Relaxed point defects in Cd2TeSe (P-4m2)

Each is one defect in a periodic cell, named by the atoms that it adds and removes. Nearby atoms may have rearranged, and its site needn't be the most stable one. Unless it was free, the lattice is the bulk crystal's, which may come from another functional.

One Se vacancy (Cd32Se15Te16), relaxed in r2SCAN+rVV10:
63
Lattice="-8.9399 -8.9399 0 8.9399 -8.9399 0 0 26.8196 12.5682" pbc="T T T"
Te -4.437 -13.393 0.004
Te 0.02 -8.961 0.047
Te 4.502 -8.956 0.004
Te 0.02 -4.449 0.047
Te -4.494 -8.762 0.185
Te -4.494 -4.648 0.185
Cd 8.273 -6.705 1.285
Cd -0.077 -6.705 1.715
Cd 4.336 -6.705 1.695
Cd -4.495 -2.274 1.672
Cd 4.444 -2.196 1.672
Cd 0.069 -11.161 1.804
Cd 0.069 -2.248 1.804
Cd -4.956 -6.705 2.245
Se -2.231 -2.263 3.143
Se 6.709 -2.207 3.143
Se -2.328 -6.705 3.15
Se 2.162 -6.705 3.204
Se -6.65 -2.44 3.237
Se 2.29 -2.03 3.237
Se -2.374 2.235 3.212
Cd 2.443 0.599 4.311
Cd 2.443 3.871 4.311
Cd -2.209 -4.499 4.63
Cd 2.272 -4.368 4.589
Cd -6.668 -0.102 4.589
Cd -2.146 -0.064 4.628
Cd 6.731 0.029 4.63
Cd -2.146 4.534 4.628
Te 0.213 0.073 6.121
Te 0.213 4.397 6.121
Te -4.419 0 6.271
Te 4.457 0.023 6.269
Te 4.457 4.447 6.269
Te -8.9 4.502 6.304
Te -4.419 4.47 6.271
Te 0.04 8.908 6.304
Cd -0.013 2.235 7.912
Cd 0.061 6.606 7.914
Cd 0.061 15.743 7.914
Cd -4.488 6.708 7.952
Cd 4.452 6.701 7.952
Cd -4.412 11.175 7.986
Cd 0.028 11.175 7.965
Cd 4.508 11.175 7.967
Se -2.214 6.611 9.394
Se -6.7 11.175 9.407
Se 2.272 11.175 9.427
Se 6.736 11.175 9.446
Se -2.214 15.739 9.394
Se 2.251 6.707 9.461
Se -2.188 11.175 9.468
Se 2.251 15.643 9.461
Cd -2.211 8.857 10.832
Cd -2.211 13.493 10.832
Cd 2.338 8.961 10.916
Cd -6.693 13.382 10.899
Cd 2.338 13.389 10.916
Cd 2.246 17.907 10.899
Cd 6.666 13.371 10.99
Cd -2.274 17.918 10.99
Te 0.029 13.483 12.554
Te 0.029 26.746 12.554
